Relaxed structures from a DFT study of these cases:
- the etch step (*Si)2(*SiH)GeH + F2(g) → (*Si)2GeHF + *SiHF (F2 breaking the Ge-Si dimer bond; Ge in place of the reacting Si atom) on Si(100)-(2×1), with one H on each dimer atom
- the etch step F2(g) → F (on a further Si and a further Si) + F (on its neighbour Si), with the surface's Si-Si parted (the first reaction of F2 near the Ge-Si dimer bond of (*Si)2(*SiH)GeH; Ge in place of the reacting Si atom) on Si(100)-(2×1), with one H on each dimer atom

They can include metastable forms and reference structures, such as a clean host or a free molecule. Learned potentials proposed many of the starting structures, and made any amorphous part.

A slab (F2GeH24Si55), relaxed in r2SCAN+rVV10 with the first 32 atoms held:
82
Lattice="10.8715 0 0 0 10.8715 0 0 0 25" pbc="T T F"
H 0.806 0.806 6.005
H 6.239 0.804 6
H 1.912 1.912 6.005
H 7.35 1.914 6
H 3.524 3.524 6.005
H 8.957 3.522 6
H 4.63 4.63 6.005
H 10.068 4.632 6
H 0.804 6.239 6
H 6.242 6.242 6.005
H 7.348 7.348 6.005
H 1.914 7.35 6
H 3.522 8.957 6
H 8.959 8.959 6.005
H 4.632 10.068 6
H 10.066 10.066 6.005
Si 0 0 6.928
Si 5.436 0 6.928
Si 2.718 2.718 6.928
Si 8.154 2.718 6.928
Si 0 5.436 6.928
Si 5.436 5.436 6.928
Si 2.718 8.154 6.928
Si 8.154 8.154 6.928
Si 4.077 1.359 8.287
Si 9.513 1.359 8.287
Si 1.359 4.077 8.287
Si 6.795 4.077 8.287
Si 4.077 6.795 8.287
Si 9.513 6.795 8.287
Si 1.359 9.513 8.287
Si 6.795 9.513 8.287
Si 8.133 0.02 9.642
Si 5.461 2.693 9.644
Si 10.865 2.736 9.644
Si 8.161 5.42 9.642
Si 2.691 5.463 9.645
Si 0.024 8.129 9.645
Si 5.417 8.16 9.644
Si 2.734 10.864 9.642
Si 4.075 4.079 10.914
Si 9.514 9.511 10.919
Si 1.38 1.378 10.954
Si 9.517 4.085 11.044
Si 6.775 6.774 10.954
Si 4.069 9.508 11.044
Si 6.798 1.356 11.08
Si 1.359 6.795 11.092
Si 0.006 0.001 12.236
Si 8.152 8.148 12.236
Si 2.756 2.75 12.285
Si 5.403 5.398 12.284
Si 8.186 2.726 12.445
Si 5.428 10.839 12.445
Si 10.84 5.438 12.468
Si 2.716 8.185 12.468
Si 9.584 1.283 13.711
Si 4.018 1.384 13.719
Si 1.37 3.987 13.719
Si 6.77 4.136 13.719
Si 4.166 6.783 13.72
Si 9.437 6.884 13.736
Si 6.87 9.441 13.712
Si 1.27 9.589 13.736
Si 8.652 10.373 14.922
Si 2.208 0.497 14.956
Si 0.491 2.19 14.955
Si 5.547 2.607 15.012
Ge 2.656 5.498 15.048
Si 7.657 5.945 14.956
Si 5.963 7.662 14.955
Si 10.349 8.676 14.961
F 1.432 6.722 15.474
H 6.506 1.648 15.629
F 4.808 3.347 16.241
H 0.114 2.577 16.345
H 8.03 5.567 16.35
H 5.577 8.04 16.345
H 8.268 10.758 16.311
H 2.586 0.123 16.351
H 3.106 5.047 16.433
H 10.646 8.379 16.386

A slab (F2GeH24Si55), relaxed in r2SCAN+rVV10 with the first 32 atoms held:
82
Lattice="10.8715 0 0 0 10.8715 0 0 0 25" pbc="T T F"
H 0.806 0.806 6.005
H 6.239 0.804 6
H 1.912 1.912 6.005
H 7.35 1.914 6
H 3.524 3.524 6.005
H 8.957 3.522 6
H 4.63 4.63 6.005
H 10.068 4.632 6
H 0.804 6.239 6
H 6.242 6.242 6.005
H 7.348 7.348 6.005
H 1.914 7.35 6
H 3.522 8.957 6
H 8.959 8.959 6.005
H 4.632 10.068 6
H 10.066 10.066 6.005
Si 0 0 6.928
Si 5.436 0 6.928
Si 2.718 2.718 6.928
Si 8.154 2.718 6.928
Si 0 5.436 6.928
Si 5.436 5.436 6.928
Si 2.718 8.154 6.928
Si 8.154 8.154 6.928
Si 4.077 1.359 8.287
Si 9.513 1.359 8.287
Si 1.359 4.077 8.287
Si 6.795 4.077 8.287
Si 4.077 6.795 8.287
Si 9.513 6.795 8.287
Si 1.359 9.513 8.287
Si 6.795 9.513 8.287
Si 8.127 0.027 9.646
Si 5.46 2.693 9.649
Si 10.87 2.732 9.644
Si 8.159 5.418 9.638
Si 2.694 5.46 9.646
Si 0.021 8.133 9.64
Si 5.422 8.155 9.644
Si 2.735 10.867 9.639
Si 4.076 4.078 10.923
Si 9.511 9.514 10.915
Si 1.391 1.381 10.96
Si 9.504 4.07 11.033
Si 6.773 6.762 10.96
Si 4.083 9.521 11.033
Si 6.793 1.36 11.096
Si 1.355 6.799 11.08
Si 0.004 0.006 12.229
Si 8.148 8.15 12.229
Si 2.761 2.754 12.305
Si 5.4 5.393 12.305
Si 10.823 5.434 12.436
Si 2.719 8.202 12.436
Si 8.177 2.737 12.465
Si 5.417 10.848 12.465
Si 9.588 1.278 13.716
Si 1.339 4 13.697
Si 4.154 6.814 13.697
Si 9.426 6.867 13.716
Si 6.876 9.437 13.716
Si 1.287 9.599 13.716
Si 4.02 1.401 13.767
Si 6.753 4.134 13.767
Si 10.376 8.649 14.925
Si 8.675 10.351 14.931
Si 2.2 0.502 14.968
H 6.775 1.379 15.005
Si 0.488 2.201 14.958
Si 5.717 2.436 15.028
Ge 2.698 5.456 14.995
Si 7.651 5.954 14.969
Si 5.953 7.666 14.958
F 3.781 4.374 15.884
H 1.941 6.212 16.099
H 0.103 2.591 16.345
H 5.563 8.051 16.345
H 10.76 8.265 16.316
H 8.317 10.708 16.333
H 2.553 0.11 16.363
H 8.044 5.601 16.363
F 5.496 2.656 16.594
